Relaxed surfaces of CdBrCl2OFH4 (C2/m)

Miller indices refer to the conventional cell with roughly a = 6.9 Å, b = 4.0 Å, c = 22.8 Å, beta = 91.2°. A slab's termination, or an adsorbate's site, needn't be the most stable one. Unless it was free, the lattice is the bulk crystal's, which may come from another functional.

A (001) slab (2 Br, 2 Cd, 4 Cl, 2 F, 8 H and 2 O atoms), relaxed in r2SCAN+rVV10:
20
Lattice="4.0125 0 0 1.9663 3.4977 0 0 0 34.0611" pbc="T T F"
Cl 1.765 1.033 7.19
H 2.78 1.626 7.724
F 3.535 2.068 9.559
H 4.709 2.755 9.925
H 3.568 0.711 9.951
H 2.369 2.762 9.951
O 5.539 3.24 10.275
Cl 1.565 0.916 12.591
Cd 5.551 3.248 13.922
Br 3.558 2.082 15.462
Br 1.553 0.909 18.599
Cd 5.539 3.24 20.139
Cl 3.546 2.074 21.47
O 5.551 3.248 23.786
H 0.403 0.235 24.136
H 2.742 0.228 24.11
H 1.543 2.279 24.11
F 1.576 0.922 24.502
H 2.332 1.364 26.337
Cl 3.346 1.958 26.871

A (001) slab (2 Br, 2 Cd, 4 Cl, 2 F, 8 H and 2 O atoms), relaxed in r2SCAN+rVV10:
20
Lattice="4.0125 0 0 1.9663 3.4977 0 0 0 33.8695" pbc="T T F"
Br 1.987 1.162 7.19
Cd 5.972 3.494 8.731
Cl 3.98 2.328 10.061
O 0.006 0.004 12.378
H 0.836 0.489 12.727
H 3.176 0.482 12.701
H 1.976 2.533 12.701
F 2.01 1.176 13.094
H 2.765 1.618 14.928
Cl 3.78 2.211 15.462
Cl 1.765 1.033 18.407
H 2.78 1.626 18.941
F 3.535 2.068 20.776
H 4.709 2.755 21.142
H 3.568 0.711 21.168
H 2.369 2.762 21.168
O 5.539 3.24 21.492
Cl 1.565 0.916 23.808
Cd 5.551 3.248 25.139
Br 3.558 2.082 26.68

A (100) slab (8 Br, 8 Cd, 16 Cl, 8 F, 32 H and 8 O atoms), relaxed in r2SCAN+rVV10 with the first 32 atoms held:
80
Lattice="4.0523 0 0 0 22.6313 0 0 0 27.2588" pbc="T T F"
F 2.026 7.341 10.929
H 0.838 6.934 11.577
H 3.214 6.934 11.577
O 0 15.724 11.741
H 2.026 9.156 11.845
Cd 0 19.369 11.836
Cd 0 2.955 11.96
H 2.026 13.168 11.951
O 0 6.6 12.055
H 0.838 15.389 12.219
H 3.214 15.389 12.219
F 2.026 14.982 12.867
H 0 6.928 13.025
Cl 2.026 9.664 13.032
Br 2.026 20.884 13.025
Cl 2.026 4.259 13.144
Cl 0 17.988 14.115
Br 0 1.363 14.234
Cl 0 12.583 14.226
H 2.026 15.318 14.234
F 0 7.264 14.392
H 1.188 6.858 15.039
H 2.864 6.858 15.039
O 2.026 15.647 15.203
H 0 9.079 15.308
Cd 2.026 19.292 15.299
Cd 2.026 2.878 15.422
H 0 13.091 15.413
O 2.026 6.523 15.518
H 1.188 15.312 15.682
H 2.864 15.312 15.682
F 0 14.906 16.329
Br 0 2.183 7.06
Cl 0 18.264 7.255
Cl 0 12.387 7.445
F 0 7.861 7.713
H 2.026 13.886 7.931
H 1.185 7.207 8.106
H 2.867 7.207 8.106
O 2.026 14.846 8.093
H 0 11.445 8.38
O 2.026 6.763 8.503
Cd 2.026 19.19 8.489
Cd 2.026 2.956 8.607
H 0 8.918 8.635
H 1.162 15.083 8.628
H 2.89 15.083 8.628
F 0 15.412 9.295
H 2.026 6.974 9.499
Br 0 20.908 9.54
Cl 0 9.849 9.655
Cl 0 4.385 9.795
Cl 2.026 12.696 10.75
H 0 15.511 10.748
Br 2.026 1.38 10.802
Cl 2.026 17.969 10.779
Cl 0 4.277 16.48
H 2.026 6.736 16.511
Cl 0 9.551 16.509
Br 0 20.866 16.456
Cl 2.026 17.862 17.463
Cl 2.026 12.398 17.603
Br 2.026 1.339 17.718
H 0 15.273 17.76
F 2.026 6.835 17.963
H 0.864 7.164 18.63
H 3.188 7.164 18.63
H 2.026 13.329 18.624
Cd 0 19.291 18.651
Cd 0 3.056 18.769
O 0 15.484 18.756
H 2.026 10.802 18.879
O 0 7.401 19.165
H 0.841 15.04 19.153
H 3.211 15.04 19.153
H 0 8.361 19.328
F 2.026 14.385 19.546
Cl 2.026 9.86 19.814
Cl 2.026 3.982 20.004
Br 2.026 20.064 20.199

A (001) slab (4 Br, 4 Cd, 8 Cl, 4 F, 16 H and 4 O atoms), relaxed in r2SCAN+rVV10 with the first 20 atoms held:
40
Lattice="4.0125 0 0 1.9663 3.4977 0 0 0 56.6868" pbc="T T F"
Br 1.553 0.909 18.599
Cd 5.539 3.24 20.139
Cl 3.546 2.074 21.47
O 5.551 3.248 23.786
H 0.403 0.235 24.136
H 2.742 0.228 24.11
H 1.543 2.279 24.11
F 1.576 0.922 24.502
H 2.332 1.364 26.337
Cl 3.346 1.958 26.871
Cl 1.331 0.779 29.816
H 2.346 1.372 30.35
F 3.101 1.814 32.185
H 3.135 0.457 32.577
H 1.935 2.508 32.577
H 4.275 2.501 32.551
O 5.105 2.987 32.901
Cl 1.131 0.662 35.217
Cd 5.117 2.994 36.547
Br 3.124 1.828 38.088
Cl 1.765 1.033 7.19
H 2.78 1.626 7.724
F 3.535 2.068 9.559
H 4.709 2.755 9.925
H 3.568 0.711 9.951
H 2.369 2.762 9.951
O 5.539 3.24 10.275
Cl 1.565 0.916 12.591
Cd 5.551 3.248 13.922
Br 3.558 2.082 15.462
Br 1.119 0.655 41.224
Cd 5.105 2.986 42.765
Cl 3.112 1.821 44.096
O 5.117 2.994 46.412
H 5.121 2.025 46.736
H 4.275 3.472 46.736
H 5.947 3.479 46.762
F 1.142 0.668 47.128
H 1.898 1.11 48.963
Cl 2.912 1.704 49.497
